Relaxed structures: Fm-3m CaS(100) on P4/nmm LaSF(001)

1 cell of CaS(100) on 1 of LaSF(001), with [01-1] along [100]; the film is strained by +0.5% and +0.5% in the plane and +0.1% along its normal. The learned potential PET-MAD placed the film on the substrate, for up to three pairs of terminations. DFT then relaxed up to 6 Å on each side of the interface, with the rest of the substrate held and the rest of the film rigid, and the same atoms of each slab alone.

The interface (7 Ca, 6 F, 6 La and 13 S atoms), relaxed in r2SCAN+rVV10:
32
Lattice="4.0386 0 0 0 4.0386 0 0 0 51.84" pbc="T T F"
S 2.022 0.001 6.714
La 0.004 2.014 7.609
F 2.022 2.016 9.225
F 0.006 4.034 9.227
La 2.022 4.037 10.831
S 0 2.019 11.654
S 2.019 0 13.76
La 0 2.019 14.582
F 0 0 16.173
F 2.019 2.019 16.173
La 2.019 0 17.764
S 0 2.019 18.587
S 2.019 0 20.692
La 0.001 2.019 21.514
F 2.021 2.018 23.11
F 0.001 4.037 23.11
La 2.022 4.037 24.717
S 0.003 2.017 25.439
S 2.024 4.035 27.993
Ca 0.005 2.016 28.131
S 0.006 2.015 30.924
Ca 2.025 4.035 30.879
Ca 0.006 2.015 33.734
S 2.026 4.034 33.734
S 0.006 2.015 36.578
Ca 2.026 4.034 36.578
Ca 0.006 2.015 39.423
S 2.026 4.034 39.423
S 0.006 2.014 42.241
Ca 2.028 4.034 42.276
Ca 0.009 2.012 45.029
S 2.029 4.032 45.11

The strained slab of Fm-3m CaS(100) alone (7 Ca and 7 S atoms), relaxed in r2SCAN+rVV10:
14
Lattice="4.0386 0 0 0 4.0386 0 0 0 30.24" pbc="T T F"
S 2.029 4.035 6.585
Ca 0.01 2.015 6.679
Ca 2.029 4.035 9.429
S 0.01 2.016 9.451
Ca 0.009 2.018 12.275
S 2.029 4.037 12.275
S 0.009 2.018 15.12
Ca 2.029 4.037 15.12
Ca 0.009 2.018 17.964
S 2.029 4.037 17.964
S 0.01 2.017 20.783
Ca 2.031 4.036 20.818
Ca 0.013 2.015 23.571
S 2.032 4.035 23.652
